Relaxed surfaces of NaNbO3 (P2/c)

Miller indices refer to the conventional cell with roughly a = 7.9 Å, b = 5.0 Å, c = 14.8 Å, beta = 111.5°. A slab's termination, or an adsorbate's site, needn't be the most stable one. Unless it was free, the lattice is the bulk crystal's, which may come from another functional.

A (100) slab (16 Na, 16 Nb and 48 O atoms), relaxed in r2SCAN with the first 30 atoms held:
80
Lattice="5.0304 0 0 0 14.8368 0 0 0 29.4402" pbc="T T F"
Nb 2.76 6.201 12.274
Nb 2.27 13.619 12.274
Nb 4.805 0.85 12.575
Nb 0.225 8.269 12.575
O 2.014 4.777 13.049
O 3.016 12.196 13.049
O 4.297 6.673 13.349
O 0.733 14.092 13.349
O 3.163 0.333 13.379
O 0.344 2.287 13.437
O 1.867 7.752 13.379
O 4.687 9.705 13.437
Na 2.629 2.737 13.853
Na 2.401 10.155 13.853
Na 0.414 5.149 14.72
Na 4.616 12.567 14.72
Na 2.401 0.142 15.587
Na 2.629 7.56 15.587
O 4.687 0.592 16.003
O 0.344 8.011 16.003
O 1.867 2.545 16.061
O 4.297 3.624 16.091
O 3.163 9.964 16.061
O 0.733 11.042 16.091
O 2.014 5.52 16.392
O 3.016 12.938 16.392
Nb 0.225 2.028 16.866
Nb 4.805 9.447 16.866
Nb 2.76 4.096 17.167
Nb 2.27 11.515 17.167
Na 4.935 10.291 8.184
Na 2.502 4.796 8.344
O 0.28 5.241 8.579
O 4.803 12.558 8.581
O 4.318 0.737 8.828
O 3.109 7.119 8.777
O 0.638 8.248 8.844
O 1.872 14.518 8.766
Na 2.562 12.324 8.875
O 2.828 10.106 8.963
O 2.071 2.737 9.152
Nb 0.229 14.036 9.529
Nb 4.757 6.616 9.56
Nb 2.737 1.232 9.81
Nb 2.239 8.648 9.841
Na 0.248 3.558 10.507
O 3.79 5.404 10.856
O 1.262 12.791 10.869
O 1.245 6.816 11.005
O 3.783 14.108 11.003
O 1.235 0.61 11.098
O 3.769 8.095 11.119
O 3.779 1.966 11.252
O 1.239 9.474 11.274
Na 4.753 11.285 11.639
Na 0.278 6.43 17.801
O 1.251 0.913 18.188
O 3.791 8.241 18.166
O 3.795 2.269 18.342
O 1.261 9.62 18.322
O 1.248 3.608 18.437
O 3.786 10.9 18.436
O 3.768 4.924 18.571
O 1.24 12.311 18.584
Na 4.782 14.158 18.933
Nb 2.294 1.647 19.631
Nb 2.791 9.068 19.599
Nb 4.801 3.68 19.911
Nb 0.273 11.1 19.88
O 2.959 0.142 20.288
O 2.203 7.61 20.477
O 0.712 2.142 20.612
Na 2.468 5.392 20.565
O 4.392 9.468 20.596
O 3.159 3.198 20.675
O 1.921 10.597 20.664
O 0.228 5.158 20.859
O 4.751 12.474 20.862
Na 2.528 12.92 21.097
Na 0.095 7.424 21.257

A (100) slab (24 Na, 24 Nb and 72 O atoms), relaxed in r2SCAN with the first 34 atoms held:
120
Lattice="5.0304 0 0 0 14.8368 0 0 0 36.7504" pbc="T T F"
O 4.687 0.592 16.003
O 0.344 8.011 16.003
O 1.867 2.545 16.061
O 4.297 3.624 16.091
O 3.163 9.964 16.061
O 0.733 11.042 16.091
O 2.014 5.52 16.392
O 3.016 12.938 16.392
Nb 0.225 2.028 16.866
Nb 4.805 9.447 16.866
Nb 2.76 4.096 17.167
Nb 2.27 11.515 17.167
O 1.234 0.851 18.19
O 3.796 8.269 18.19
O 3.779 2.245 18.324
O 1.251 9.663 18.324
O 1.251 3.513 18.426
Na 0.423 6.588 18.375
O 3.779 10.931 18.426
Na 4.607 14.006 18.375
O 3.796 4.907 18.561
O 1.234 12.325 18.561
Nb 2.27 1.661 19.584
Nb 2.76 9.08 19.584
Nb 4.805 3.729 19.885
Nb 0.225 11.148 19.885
O 3.016 0.238 20.359
O 2.014 7.656 20.359
O 0.733 2.134 20.659
O 3.163 3.212 20.689
O 0.344 5.166 20.747
O 4.297 9.552 20.659
O 1.867 10.631 20.689
O 4.687 12.584 20.747
Na 0.024 10.321 8.199
Na 2.574 4.847 8.268
O 0.348 5.235 8.503
O 4.916 12.615 8.55
O 3.203 7.125 8.699
O 0.734 8.236 8.774
O 2 14.569 8.767
O 4.475 0.818 8.875
O 2.903 10.117 8.869
Na 2.685 12.344 8.858
O 2.242 2.769 9.129
Nb 4.842 6.62 9.497
Nb 0.358 14.052 9.539
Nb 2.862 1.253 9.812
Nb 2.337 8.659 9.765
Na 0.206 3.487 10.128
O 3.863 5.401 10.78
O 1.395 12.838 10.841
O 1.334 6.814 10.943
O 3.862 8.106 11.03
O 3.902 14.133 10.983
O 1.361 0.662 11.12
O 1.323 9.492 11.18
O 3.889 2.002 11.293
Na 4.942 11.357 11.763
Nb 2.853 6.209 12.211
Nb 2.404 13.646 12.287
Nb 0.335 8.279 12.495
Nb 4.928 0.894 12.564
O 2.2 4.835 13.114
O 3.125 12.204 13.075
O 4.417 6.693 13.242
O 1.972 7.776 13.312
O 0.831 14.065 13.317
O 3.285 0.308 13.378
O 4.809 9.707 13.398
O 0.457 2.243 13.542
Na 2.726 2.755 13.831
Na 2.538 10.132 13.858
Na 0.451 5.056 14.633
Na 4.674 12.785 14.846
Na 2.414 0.173 15.575
Na 2.61 7.545 15.572
Na 2.616 5.585 21.175
Na 2.421 13.05 21.178
Na 0.356 7.809 21.904
Na 4.579 0.702 22.117
Na 2.305 3.003 22.919
Na 2.493 10.462 22.893
O 4.574 3.515 23.208
O 1.745 5.45 23.372
O 4.199 6.529 23.433
O 0.222 10.887 23.352
O 3.058 12.819 23.439
O 0.613 13.902 23.508
O 2.831 0.923 23.637
O 1.905 8.391 23.675
Nb 0.102 4.864 24.186
Nb 4.695 12.316 24.255
Nb 2.626 6.949 24.463
Nb 2.178 14.386 24.54
Na 0.088 9.238 24.987
O 1.141 3.756 25.457
O 3.669 5.096 25.63
O 3.708 11.102 25.57
O 1.168 12.489 25.72
O 1.128 6.462 25.767
O 3.697 13.781 25.808
O 3.636 7.757 25.91
O 1.167 0.357 25.97
Na 4.824 2.27 26.623
Nb 2.169 4.505 26.939
Nb 2.693 11.936 26.985
Nb 4.672 6.542 27.211
Nb 0.189 13.974 27.254
O 2.788 2.989 27.621
O 0.555 4.94 27.875
Na 2.346 8.251 27.892
O 2.128 10.478 27.882
O 3.03 6.026 27.983
O 4.296 12.359 27.977
O 1.827 13.469 28.052
O 4.683 0.522 28.247
O 0.114 7.979 28.201
Na 2.456 0.911 28.483
Na 5.007 10.274 28.552

A (001) slab (32 Na, 32 Nb and 96 O atoms), relaxed in r2SCAN:
160
Lattice="7.8566 0 0 0 10.0607 0 0 0 42.4296" pbc="T T F"
Na 6.686 10.039 7.584
O 6.102 2.787 7.846
O 6.271 7.893 7.815
Na 4.771 4.588 8.004
O 0.448 1.184 8.879
O 0.584 6.228 8.93
O 2.868 4.518 9.255
Na 3.576 7.687 9.34
O 2.802 9.786 9.272
Na 3.685 2.048 9.378
Nb 6.828 2.292 9.404
Nb 6.871 7.232 9.355
O 5.697 0.7 9.615
O 5.694 5.728 9.616
O 0.051 3.772 10.232
O 0.041 8.781 10.197
Nb 1.478 0.202 10.342
Nb 1.579 5.18 10.296
O 5.363 3.168 10.602
O 5.394 8.157 10.6
O 2.154 1.799 11.124
O 2.209 6.792 11.086
Nb 6.028 9.782 11.316
Nb 6.044 4.782 11.362
O 7.476 1.256 11.462
O 7.482 6.269 11.47
O 1.88 4.25 12.091
O 1.892 9.262 12.053
Nb 0.715 2.739 12.34
Nb 0.722 7.749 12.312
O 4.744 0.253 12.429
Na 4.009 2.572 12.404
Na 4.024 7.568 12.396
O 4.753 5.302 12.464
O 7.037 3.816 12.794
O 7.071 8.848 12.767
O 1.169 2.051 13.917
O 1.182 7.086 13.897
Na 2.76 0.307 14.093
Na 2.751 5.349 14.115
Na 6.393 0.434 14.389
Na 6.398 5.485 14.424
O 4.263 2.061 14.59
O 4.265 7.102 14.59
O 6.058 3.802 15.962
O 6.061 8.841 15.965
Na 0.918 7.673 16.144
Na 0.911 2.638 16.151
Nb 4.447 2.796 16.202
O 3.29 4.346 16.221
Nb 4.452 7.825 16.206
O 3.291 9.377 16.224
O 0.292 0.411 16.49
O 0.28 5.443 16.467
O 5.403 1.272 17.199
O 2.854 1.915 17.243
O 5.409 6.302 17.188
O 2.858 6.946 17.242
Nb 6.855 4.835 17.529
Nb 6.856 9.868 17.538
Nb 3.422 0.266 17.994
Nb 3.411 5.294 18.003
O 7.411 3.194 18.304
O 4.849 3.812 18.339
O 7.415 8.228 18.31
O 4.855 8.842 18.343
O 2.059 4.733 18.992
O 2.098 9.754 19.023
O 6.984 0.767 19.305
Nb 5.811 2.304 19.345
Na 1.541 2.444 19.268
O 6.988 5.793 19.29
Nb 5.816 7.334 19.343
Na 1.529 7.471 19.281
O 4.218 1.27 19.586
O 4.221 6.291 19.583
O 6.005 3.071 20.947
O 6.03 8.046 20.96
Na 7.758 4.648 21.176
Na 3.577 9.689 21.171
Na 3.981 4.659 21.259
Na 7.656 9.678 21.253
O 1.528 3.015 21.469
O 1.554 8.101 21.482
O 3.337 1.26 22.846
O 3.34 6.301 22.843
O 0.57 0.763 23.139
Nb 1.743 2.303 23.086
Na 6.029 2.44 23.149
O 0.574 5.797 23.125
Nb 1.748 7.335 23.085
Na 6.017 7.475 23.161
O 5.46 4.724 23.407
O 5.499 9.763 23.438
O 0.143 3.198 24.119
O 2.703 3.812 24.087
O 0.147 8.224 24.126
O 2.709 8.843 24.091
Nb 4.147 0.264 24.427
Nb 4.137 5.297 24.436
Nb 0.703 4.838 24.892
Nb 0.704 9.865 24.901
O 2.149 1.272 25.242
O 4.701 1.916 25.188
O 2.155 6.302 25.23
O 4.704 6.946 25.187
O 7.266 5.442 25.939
O 7.278 0.413 25.963
Nb 3.106 2.795 26.223
O 4.268 4.347 26.206
Nb 3.111 7.826 26.228
O 4.268 9.376 26.209
Na 6.64 2.643 26.286
Na 6.647 7.668 26.279
O 1.497 3.811 26.464
O 1.5 8.832 26.468
O 3.293 2.071 27.839
O 3.296 7.091 27.84
Na 1.16 0.455 28.006
Na 1.165 5.464 28.041
Na 4.807 0.319 28.315
Na 4.798 5.338 28.337
O 6.377 2.056 28.533
O 6.389 7.082 28.512
O 0.521 8.847 29.635
O 0.488 3.817 29.662
O 2.805 0.272 29.965
Na 3.534 2.537 30.034
O 2.814 5.284 30.001
Na 3.549 7.603 30.025
Nb 6.837 2.719 30.118
Nb 6.843 7.77 30.089
O 5.678 9.28 30.339
O 5.666 4.232 30.377
O 0.076 1.239 30.96
O 0.082 6.286 30.968
Nb 1.53 4.752 31.114
Nb 1.514 9.813 31.068
O 5.35 1.762 31.344
O 5.404 6.829 31.305
O 2.164 3.126 31.83
O 2.196 8.198 31.828
Nb 5.979 0.149 32.133
Nb 6.081 5.232 32.088
O 7.518 3.751 32.233
O 7.507 8.802 32.198
O 1.864 0.698 32.814
O 1.861 5.731 32.815
Nb 0.73 7.323 33.026
Nb 0.687 2.201 33.075
Na 3.982 2.657 33.09
Na 3.873 7.078 33.052
O 4.756 4.756 33.158
O 4.69 9.548 33.174
O 6.974 1.198 33.5
O 7.11 6.215 33.55
Na 2.787 9.619 34.426
O 1.288 2.862 34.614
O 1.457 7.817 34.584
Na 0.872 5.009 34.846

A (21-2) slab (32 Na, 32 Nb and 96 O atoms), relaxed in r2SCAN with the first 70 atoms held:
160
Lattice="12.7649 0 0 1.4894 13.9359 0 0 0 26.6651" pbc="T T F"
O 4.982 7.915 10.992
O 12.81 8.198 11.055
O 3.326 10.433 11.244
Nb 8.885 5.102 11.336
O 4.641 13.082 11.325
Na 5.872 3.237 11.547
Na 12.262 3.236 11.541
Nb 6.688 13.443 11.501
O 7.536 8.567 11.616
Nb 2.861 12.111 11.634
O 13.692 12.159 11.649
Na 2.613 5.2 11.68
O 10.045 9.963 11.743
Na 8.658 1.325 11.78
Nb 11.971 6.512 11.775
Nb 6.248 7 11.823
Na 9.561 12.187 11.819
O 4.527 1.354 11.949
O 8.174 3.549 11.855
Na 2.841 8.312 11.918
Nb 2.593 1.401 11.964
O 10.683 4.945 11.982
Nb 11.531 0.07 12.097
Na 5.957 10.276 12.057
Na 12.347 10.275 12.051
O 0.814 0.43 12.273
Nb 9.334 8.411 12.262
O 2.128 3.079 12.354
O 5.409 5.314 12.543
O 13.237 5.597 12.606
O 11.382 13.315 12.768
O 8.285 6.327 12.867
O 7.057 12.623 13.025
O 11.229 1.807 13.121
O 11.021 7.48 13.107
O 3.026 12.129 13.544
O 7.197 1.313 13.64
O 3.234 6.456 13.558
O 5.969 7.609 13.798
O 2.872 0.621 13.897
O 1.018 8.339 14.059
O 8.845 8.622 14.122
O 12.127 10.857 14.311
Nb 4.92 5.525 14.403
O 13.441 13.506 14.392
Na 1.908 3.661 14.614
Na 8.297 3.66 14.608
Nb 2.723 13.866 14.568
Na 11.413 5.624 14.747
O 3.572 8.991 14.683
Nb 11.662 12.534 14.701
O 9.727 12.582 14.716
Na 4.694 1.749 14.847
Nb 8.006 6.936 14.842
O 6.08 10.386 14.81
O 4.21 3.973 14.922
Nb 2.284 7.423 14.89
Na 5.596 12.611 14.886
O 0.562 1.777 15.016
Nb 11.393 1.825 15.031
O 6.718 5.369 15.049
Na 11.641 8.736 14.985
Na 1.993 10.699 15.124
Na 8.382 10.699 15.118
Nb 7.566 0.493 15.164
O 9.614 0.854 15.34
Nb 5.369 8.834 15.329
O 10.928 3.503 15.421
O 1.445 5.738 15.61
O 9.272 6.021 15.673
O 10.422 11.696 6.958
O 11.197 5.678 7.382
O 2.179 0.508 7.492
Na 12.691 1.013 7.481
Na 9.726 9.696 7.642
O 1.857 4.644 7.741
O 4.439 6.813 7.76
O 1.011 6.959 7.81
O 12.223 13.859 7.759
O 8.724 7.358 7.931
O 8.112 13.133 7.911
Nb 10.557 13.107 8.041
O 7.382 10.205 8.059
Nb 12.769 4.906 8.173
O 12.294 3.171 8.31
O 4.994 11.865 8.335
O 8.211 1.156 8.371
Na 6.589 8.034 8.484
Na 3.172 2.954 8.592
Nb 2.924 6.252 8.557
O 11.361 8.149 8.647
Nb 6.874 11.813 8.594
Na 10.24 2.206 8.722
Nb 10.119 6.63 8.715
Na 5.82 4.983 8.82
O 13.767 9.926 8.777
O 5.772 2.638 8.919
Nb 6.477 0.983 8.986
Na 3.292 10.095 8.967
Nb 4.154 13.646 8.98
Nb 13.256 8.258 9.149
Na 13.142 12.131 9.185
O 4.668 0.047 9.302
O 9.44 4.894 9.492
O 2.635 12.732 9.639
O 3.619 4.981 9.689
O 10.682 12.426 9.716
O 2.357 7.6 9.809
O 12.438 5.652 9.884
O 2.374 1.383 10.067
O 7.128 5.955 10.492
O 7.085 11.751 10.491
O 11.097 0.929 10.61
O 9.934 7.136 10.734
O 6.821 0.416 10.811
O 4.32 6.8 15.932
O 7.434 13.52 15.854
O 3.157 13.007 16.055
O 7.169 2.185 16.174
O 7.127 7.981 16.174
O 11.88 12.553 16.598
O 1.816 8.284 16.781
O 3.572 1.51 16.949
O 11.898 6.336 16.856
O 11.619 1.204 17.026
O 10.635 8.955 16.976
O 4.815 9.042 17.173
O 9.587 13.889 17.363
Na 1.112 1.805 17.48
Nb 0.998 5.678 17.516
Nb 10.101 0.29 17.685
Na 10.962 3.841 17.698
O 8.483 11.298 17.747
Nb 7.777 12.953 17.68
Na 8.435 8.953 17.845
O 0.488 4.01 17.888
Nb 4.136 7.306 17.95
Na 4.014 11.73 17.943
O 2.893 5.787 18.018
Nb 7.381 2.123 18.071
Nb 11.33 7.684 18.108
Na 11.082 10.982 18.073
Na 7.666 5.902 18.181
O 9.26 2.071 18.33
O 6.044 12.779 18.294
O 1.96 10.765 18.355
Nb 1.486 9.03 18.492
Nb 3.697 0.829 18.624
O 6.872 3.731 18.606
O 5.53 6.577 18.735
O 6.143 0.803 18.754
O 2.032 0.077 18.906
O 13.243 6.977 18.856
O 9.816 7.123 18.905
O 12.397 9.292 18.924
Na 4.528 4.24 19.023
Na 1.563 12.923 19.184
O 12.076 13.428 19.173
O 3.057 8.258 19.283
O 3.832 2.24 19.707

A (10-2) slab (16 Na, 16 Nb and 48 O atoms), relaxed in r2SCAN with the first 26 atoms held:
80
Lattice="5.0304 0 0 0 17.2099 0 0 0 27.5102" pbc="T T F"
O 3.016 2.3 11.801
O 2.014 10.905 11.801
O 3.163 6.037 12.108
Nb 4.805 6.993 12.123
O 1.867 14.642 12.108
Nb 0.225 15.598 12.123
O 1.234 0.135 12.425
O 3.796 8.74 12.425
Na 2.401 4.06 13.11
Na 2.629 12.665 13.11
O 4.687 3.944 13.712
O 0.344 12.549 13.712
Na 4.607 1.179 13.755
O 0.344 7.018 13.798
Na 0.423 9.784 13.755
O 4.687 15.623 13.798
Na 2.629 6.902 14.4
Na 2.401 15.507 14.4
O 1.234 2.223 15.085
O 3.796 10.828 15.085
Nb 0.225 3.97 15.387
O 1.867 4.926 15.402
Nb 4.805 12.574 15.387
O 3.163 13.531 15.402
O 3.016 0.057 15.709
O 2.014 8.662 15.709
O 0.416 0.406 7.418
O 4.57 8.792 7.477
Na 4.027 6.457 7.754
Na 1.847 2.045 7.915
Na 3.054 11.453 8.4
O 1.197 6.933 8.757
O 3.793 15.504 8.751
Nb 4.804 17.17 8.995
Nb 0.268 8.718 9.078
O 1.842 9.736 9.142
O 3.293 1.088 9.183
O 3.041 4.852 9.285
O 2.128 13.213 9.491
O 0.794 1.548 9.982
O 3.762 7.56 10.011
O 4.304 10.222 10.046
O 1.264 16.13 10.022
Nb 2.247 6.173 10.207
Nb 2.76 14.744 10.175
Na 4.575 3.453 10.631
Na 0.46 12.24 10.893
Nb 2.285 0.88 10.992
Nb 2.771 9.511 11.006
O 0.725 5.483 11.162
O 1.259 8.109 11.158
O 4.293 14.109 11.182
O 3.772 16.693 11.18
O 4.305 5.48 16.348
O 1.258 11.48 16.33
O 0.737 14.064 16.329
O 3.771 2.854 16.353
Nb 2.259 1.452 16.504
Nb 2.745 10.083 16.518
Na 4.57 15.932 16.618
Na 0.455 7.51 16.879
Nb 2.783 4.79 17.304
Nb 2.27 13.428 17.335
O 0.726 0.74 17.464
O 1.268 3.402 17.5
O 4.236 9.415 17.528
O 3.766 12.043 17.488
O 2.903 14.959 18.02
O 1.989 6.111 18.225
O 1.737 9.874 18.327
O 3.188 1.227 18.368
Nb 4.762 2.244 18.432
Nb 0.226 11.003 18.516
O 3.833 4.03 18.754
O 1.237 12.669 18.76
Na 1.976 16.719 19.11
Na 3.184 8.918 19.595
Na 1.003 4.505 19.756
O 0.461 2.17 20.033
O 4.615 10.557 20.092

A (11-3) slab (24 Na, 24 Nb and 72 O atoms), relaxed in r2SCAN with the first 46 atoms held:
120
Lattice="9.329 0 0 -3.3869 16.9167 0 0 0 26.3509" pbc="T T F"
O 8.89 0.23 11.031
O 2.525 8.695 11.041
O 1.268 13.535 11.377
O 1.962 5.83 11.517
O 7.055 2.218 11.862
O 0.704 10.67 11.853
O 2.379 0.089 12.022
Na -0.326 5.864 12.027
O -0.34 8.213 12.02
Na 6.062 8.28 12.104
Nb 3.883 16.763 12.227
Nb 5.05 2.218 12.437
Na 2.292 3.741 12.362
Nb 2.939 10.133 12.494
O 0.211 2.688 12.583
O 5.18 4.249 12.569
O -1.203 12.73 12.601
Na -2.47 14.73 12.602
O 4.117 15.025 12.557
O 5.452 0.266 12.741
Nb 0.698 12.523 12.731
O -2.007 10.074 12.93
O 5.482 12.377 13.073
O 4.365 9.437 13.278
O 2.524 11.74 13.421
O 7.781 4.631 13.61
Nb -0.181 9.291 13.619
Na 2.988 7.084 13.749
O 1.72 9.084 13.749
O 8.053 0.649 13.782
O 3.693 2.21 13.768
O 5.729 6.789 13.794
Nb 8.183 2.68 13.913
Nb 6.907 11.681 13.856
Na 1.612 1.156 13.989
Nb 5.964 5.051 14.124
Na 3.784 13.534 14.247
O 1.525 4.808 14.329
O 0.857 13.6 14.331
Na 0.843 15.95 14.324
O 6.178 2.679 14.488
O -0.187 11.144 14.498
O -1.444 15.984 14.834
O -0.751 8.279 14.974
O 4.343 4.667 15.32
O -2.008 13.119 15.31
O 6.226 7.291 7.572
O 3.169 16.718 7.592
Na 6.274 10.896 7.84
O 3.959 11.2 7.887
O -2.196 12.982 8.31
O -3.121 16.38 8.33
O 3.25 8.31 8.533
Na 4.829 1.08 8.832
Na 8.041 6.218 8.872
Nb 6.404 14.562 8.925
Nb 4.256 16.759 8.945
Nb 5.211 7.563 8.987
O 7.777 1.783 9.141
Nb 3.378 10.14 9.15
O 1.382 10.387 9.235
Na -0.128 12.343 9.232
O 4.617 14.53 9.319
O -0.367 16.819 9.312
O 3.806 6.073 9.467
O 0.566 7.551 9.502
O 5.28 9.429 9.578
O -1.287 10.108 9.783
O 1.158 2.128 10.113
Nb 2.307 6.975 10.173
O -0.857 4.338 10.293
O 6.257 6.841 10.312
Nb 1.634 0.241 10.4
Na 5.404 4.651 10.413
Nb 0.204 9.35 10.354
O 2.988 16.558 10.362
O -2.043 14.959 10.476
Nb 8.695 2.587 10.641
O 4.331 2.353 10.816
Na 6.17 11.043 10.944
O 3.623 11.09 10.897
Na 3.541 13.453 10.982
Na 0.91 15.844 11.008
Na -0.393 5.97 15.343
Na 6.305 8.36 15.369
Na 3.676 10.771 15.407
O -0.427 2.544 15.535
O 6.223 10.724 15.454
Nb 4.538 2.311 15.709
Na 7.829 0.246 15.938
O 2.56 6.855 15.874
Nb 2.27 4.656 15.95
O 6.858 5.255 15.988
Nb 0.313 12.464 15.997
O 3.589 14.973 16.038
O 4.761 0.559 16.058
O 2.746 2.769 16.238
Nb -1.789 14.839 16.178
O 1.804 11.706 16.568
O 4.566 12.385 16.773
O -0.048 14.263 16.849
O 6.04 15.741 16.884
O 0.884 4.995 17.039
O 5.229 7.284 17.032
Na 0.645 9.471 17.119
O -0.865 11.427 17.115
O 5.456 3.115 17.209
Nb 6.468 11.674 17.201
Nb 5.59 5.055 17.406
Nb 3.442 7.252 17.426
Nb 4.635 14.251 17.364
Na 8.405 3.818 17.519
Na 1.805 15.596 17.479
O 6.596 13.503 17.817
O 3.638 5.433 18.021
O 2.713 8.832 18.041
O 5.887 10.614 18.464
Na 3.572 10.918 18.511
O 6.677 5.096 18.759
O 3.62 14.523 18.778

A (21-3) slab (32 Na, 32 Nb and 96 O atoms), relaxed in r2SCAN with the first 80 atoms held:
160
Lattice="12.7649 0 0 -2.4753 14.6835 0 0 0 29.3204" pbc="T T F"
O 11.508 0.358 11.894
O 9.109 2.13 11.93
Nb 11.043 2.08 11.925
Nb 8.437 4.03 11.982
Na 4.977 2.194 12.089
O 10.485 4.419 12.079
O 0.14 10.581 12.077
O 2.875 11.758 12.071
O -2.076 12.527 12.174
O 5.751 12.817 12.176
O 5.461 0.002 12.48
O 8.135 5.943 12.621
O 0.478 13.295 12.648
Na 1.374 0.374 12.722
Na 7.764 0.372 12.717
O 6.799 3.495 12.783
Na 8.548 13.108 12.996
Nb 1.826 9.847 13.097
O 2.474 2.872 13.178
O 4.103 5.568 13.232
Nb 4.912 11.318 13.233
Nb -0.81 11.805 13.177
Nb 2.276 13.277 13.312
Na 8.319 10.015 13.413
O -0.222 4.945 13.627
Na -1.186 8.068 13.693
Na 5.203 8.066 13.688
O 11.208 2.497 13.789
O 3.624 9.829 13.762
O 1.116 8.437 13.929
O -1.649 10.307 14.233
O 6.178 10.597 14.236
O 8.858 4.021 14.331
Na 1.6 6.246 14.32
O 1.227 11.365 14.338
O 3.962 12.542 14.333
Nb 10.905 4.41 14.427
O 10.233 6.31 14.48
Nb 8.299 6.36 14.484
O 7.834 8.082 14.516
O 7.543 1.413 14.805
Nb 7.078 3.135 14.836
O 5.144 3.185 14.84
Nb 4.473 5.085 14.893
Na 1.013 3.249 15
O 6.52 5.474 14.99
O 8.94 11.636 14.988
O -1.09 12.813 14.982
O 6.724 13.582 15.085
O 1.786 13.872 15.087
O 1.497 1.057 15.391
O 4.17 6.998 15.531
Na 3.799 1.427 15.627
Na 10.174 1.429 15.633
O 9.278 14.35 15.558
O 2.834 4.55 15.693
Na 4.583 14.163 15.907
Nb 10.627 10.902 16.008
O 11.274 3.927 16.089
O 0.138 6.623 16.142
Nb 0.948 12.373 16.143
Nb 7.99 12.86 16.088
Nb -1.689 14.331 16.223
Na 4.355 11.07 16.324
O 8.579 6 16.538
Na 1.239 9.121 16.599
Na 7.614 9.123 16.604
O 7.243 3.552 16.7
O -0.34 10.884 16.673
O 9.916 9.492 16.84
O 7.151 11.362 17.144
O 2.214 11.652 17.146
O 4.893 5.075 17.242
Na 10.4 7.301 17.231
O 10.027 12.42 17.249
O -0.003 13.597 17.243
Nb 6.94 5.465 17.338
Nb 4.335 7.415 17.395
O 6.269 7.365 17.391
O 3.87 9.137 17.426
O 11.852 3.167 7.329
O 3.304 0.329 8.3
Na 2.423 13.523 8.622
O 0.294 0.872 8.896
Nb -0.474 3.062 8.982
Nb 2.056 1.326 9.139
O 1.604 3.195 9.066
O 4.056 9.615 9.118
O 10.107 10.764 9.214
O 6.65 10.99 9.229
O 1.564 11.452 9.359
Na 8.691 1.889 9.471
O 7.479 8.694 9.648
O 6.503 14.131 9.579
O -0.758 4.877 9.688
Na 8.826 14.392 9.717
O 4.219 12.326 9.797
O 10.811 2.211 9.858
Na -0.698 11.976 9.897
Nb 5.646 9.048 10.049
Nb 8.571 10.445 10.091
Nb 3 10.858 10.217
O 7.931 4.236 10.302
Nb 6.135 12.532 10.287
O 5.174 7.462 10.766
Na -1.279 9.134 10.763
O 3.851 3.76 10.878
Na 8.781 7.211 10.851
O 2.386 1.339 10.963
O 8.047 12.073 10.978
Na 2.922 6.952 11.092
Na 5.547 5.207 11.344
O 2.376 9.281 11.318
O 0.009 3.005 11.453
Nb 2.195 3.405 11.502
Nb -0.508 5.292 11.53
O 1.438 5.277 11.518
O 9.241 9.435 11.476
O 5.341 10.208 11.513
O -0.999 7.032 11.592
O 3.611 2.463 17.729
O 6.137 0.06 17.844
O 1.175 4.218 17.802
Nb 3.12 4.202 17.79
Nb 0.418 6.09 17.818
O 7.561 13.971 17.807
O 2.604 6.49 17.867
O 0.237 0.214 18.002
Na 9.831 4.288 17.976
Na -0.31 2.543 18.228
O 4.855 12.106 18.343
O 11.526 5.734 18.442
O 0.227 8.156 18.357
Na 6.597 2.284 18.469
Na 3.892 0.36 18.558
O 10.204 2.033 18.554
O 7.447 5.259 19.018
Nb 6.767 11.647 19.034
Nb 9.902 13.321 19.104
Nb 4.332 13.734 19.229
Nb 9.732 0.447 19.271
Na 0.835 12.202 19.423
O 4.567 7.284 19.463
O 8.683 11.852 19.524
O 3.371 4.618 19.633
Na 4.077 9.787 19.603
O 7.899 0.8 19.673
O 6.399 10.047 19.741
Na 6.686 7.606 19.85
O -1.427 12.727 19.961
O 6.253 13.188 20.091
O 2.796 13.415 20.106
Nb 0.556 8.168 20.182
O 8.847 14.563 20.203
O 1.009 6.3 20.254
Nb 3.087 6.433 20.339
O 2.319 8.623 20.424
Na 10.48 10.655 20.699
O -0.691 9.166 21.021
O 3.525 6.328 21.992
